Relaxed structures from a DFT study of the CsCl-type IrAl(110) / 7 atomic planes of Ti-terminated rock-salt TiN(111) / CsCl-type IrAl(110) junction

They can include metastable forms and reference structures, such as a clean host or a free molecule. Learned potentials proposed many of the starting structures, and made any amorphous part.

One of the parted halves (30 Al, 30 Ir, 30 N and 40 Ti atoms, net moment 5.9 μB), relaxed in r2SCAN with the first 24 atoms held:
130
Lattice="5.1845 0 0 0 14.7647 0 0 0 42" pbc="T T F"
Ir 1.728 1.23 6.5
Al 4.32 1.23 6.5
Ir 0 3.691 6.5
Al 2.592 3.691 6.5
Al 0.864 6.152 6.5
Ir 3.456 6.152 6.5
Ir 1.728 8.613 6.5
Al 4.32 8.613 6.5
Ir 0 11.074 6.5
Al 2.592 11.074 6.5
Al 0.864 13.534 6.5
Ir 3.456 13.534 6.5
Ir 0 0 8.611
Al 2.592 0 8.611
Al 0.864 2.461 8.611
Ir 3.456 2.461 8.611
Ir 1.728 4.922 8.611
Al 4.32 4.922 8.611
Ir 0 7.382 8.611
Al 2.592 7.382 8.611
Al 0.864 9.843 8.611
Ir 3.456 9.843 8.611
Ir 1.728 12.304 8.611
Al 4.32 12.304 8.611
Ir 1.735 1.225 10.723
Al 4.328 1.228 10.693
Al 2.587 3.698 10.691
Ir 5.183 3.694 10.725
Ir 3.437 6.144 10.72
Al 0.852 6.159 10.703
Ir 1.73 8.622 10.731
Al 4.317 8.606 10.697
Al 2.591 11.081 10.705
Ir 5.18 11.069 10.735
Al 0.879 13.523 10.697
Ir 3.474 13.54 10.722
Al 0.882 2.448 12.822
Ir 3.464 2.469 12.792
Ir 1.72 4.919 12.818
Ir 5.148 7.375 12.787
Ir 3.451 9.842 12.822
Ir 1.755 12.32 12.806
Ir 0.017 14.752 12.807
Al 4.324 4.928 12.88
Al 2.564 7.376 12.868
Al 0.851 9.854 12.877
Al 4.333 12.312 12.881
Al 2.596 14.761 12.871
Al 4.293 1.196 14.808
Al 2.666 3.765 14.906
Al 2.667 10.992 14.939
Ir 1.733 1.288 15.009
Ir 0.076 3.59 14.987
Al 0.769 6.137 14.957
Ir 3.418 6.169 14.991
Ir 1.608 8.562 14.955
Al 4.231 8.654 14.962
Ir 0.074 11.15 14.99
Al 0.924 13.558 14.984
Ir 3.47 13.554 15.028
Ti 2.149 0.014 17.298
Ti 4.719 4.511 17.276
Ti 2.189 5.932 17.316
Ti 4.797 7.413 17.342
Ti 2.235 8.945 17.319
Ti 4.717 10.353 17.312
Ti 2.081 11.946 17.347
Ti 4.812 1.558 17.365
Ti 2.099 2.96 17.383
Ti 4.718 13.323 17.354
N 1.284 10.385 18.449
N 3.883 0.064 18.463
N 1.296 1.51 18.502
N 3.861 3.007 18.453
N 1.268 4.479 18.467
N 3.878 5.962 18.491
N 1.331 7.44 18.467
N 3.906 8.89 18.52
N 3.863 11.853 18.453
N 1.267 13.355 18.524
Ti 0.431 0.045 19.69
Ti 2.997 1.515 19.689
Ti 0.39 3.009 19.688
Ti 3.024 4.466 19.687
Ti 0.427 5.948 19.685
Ti 3.026 7.435 19.68
Ti 0.431 8.91 19.673
Ti 3.022 10.385 19.689
Ti 0.414 11.858 19.686
Ti 3.005 13.343 19.686
N 4.735 1.528 20.945
N 2.144 3.003 20.942
N 4.737 4.482 20.945
N 2.151 5.954 20.938
N 4.75 7.432 20.94
N 2.153 8.91 20.942
N 4.742 10.384 20.943
N 2.145 11.861 20.939
N 4.733 13.337 20.948
N 2.146 0.05 20.955
Ti 3.874 0.05 22.207
Ti 1.283 1.527 22.209
Ti 3.876 3.006 22.207
Ti 1.28 4.479 22.198
Ti 3.874 5.953 22.199
Ti 1.288 7.433 22.202
Ti 3.879 8.911 22.196
Ti 1.282 10.384 22.2
Ti 3.874 11.861 22.208
Ti 1.281 13.339 22.202
N 0.414 0.05 23.419
N 3.006 1.528 23.417
N 0.414 3.005 23.418
N 3.005 4.481 23.416
N 0.415 5.956 23.411
N 3.011 7.433 23.414
N 0.417 8.91 23.414
N 3.007 10.384 23.413
N 0.415 11.861 23.415
N 3.006 13.339 23.416
Ti 4.731 1.528 24.546
Ti 2.14 3.005 24.544
Ti 4.734 4.484 24.547
Ti 2.142 5.961 24.544
Ti 4.736 7.434 24.539
Ti 2.141 8.909 24.542
Ti 4.732 10.387 24.546
Ti 2.141 11.862 24.545
Ti 4.731 13.337 24.548
Ti 2.139 0.05 24.55

One of the parted halves (30 Al and 30 Ir atoms), relaxed in r2SCAN with the first 24 atoms held:
60
Lattice="5.1845 0 0 0 14.7647 0 0 0 42" pbc="T T F"
Al 0.014 1.033 33.277
Ir 2.606 1.033 33.277
Ir 0.878 3.494 33.277
Al 3.47 3.494 33.277
Al 1.742 5.955 33.277
Ir 4.335 5.955 33.277
Al 0.014 8.416 33.277
Ir 2.606 8.416 33.277
Ir 0.878 10.876 33.277
Al 3.47 10.876 33.277
Al 1.742 13.337 33.277
Ir 4.335 13.337 33.277
Al 1.742 2.264 35.388
Ir 4.335 2.264 35.388
Al 0.014 4.724 35.388
Ir 2.606 4.724 35.388
Ir 0.878 7.185 35.388
Al 3.47 7.185 35.388
Al 1.742 9.646 35.388
Ir 4.335 9.646 35.388
Al 0.014 12.107 35.388
Ir 2.606 12.107 35.388
Ir 0.878 14.568 35.388
Al 3.47 14.568 35.388
Al 1.74 2.263 26.832
Al 0.011 4.723 26.832
Al 3.47 7.185 26.832
Al 1.741 9.645 26.832
Al 0.014 12.107 26.833
Al 3.468 14.566 26.832
Ir 4.333 2.262 27.047
Ir 2.604 4.725 27.046
Ir 0.877 7.184 27.046
Ir 4.333 9.647 27.047
Ir 2.606 12.106 27.047
Ir 0.876 14.568 27.047
Al 0.012 1.033 29.027
Al 3.468 3.494 29.026
Al 1.74 5.954 29.027
Al 0.013 8.415 29.026
Al 3.469 10.876 29.027
Al 1.741 13.337 29.026
Ir 2.604 1.033 29.114
Ir 0.876 3.493 29.114
Ir 4.333 5.954 29.114
Ir 2.605 8.415 29.114
Ir 0.877 10.876 29.114
Ir 4.333 13.336 29.115
Al 1.741 2.263 31.172
Ir 4.333 2.263 31.18
Al 0.013 4.724 31.172
Ir 2.605 4.724 31.18
Ir 0.878 7.185 31.18
Al 3.47 7.185 31.172
Al 1.742 9.645 31.172
Ir 4.334 9.645 31.18
Al 0.014 12.106 31.172
Ir 2.606 12.106 31.18
Ir 0.877 14.567 31.18
Al 3.47 14.567 31.172
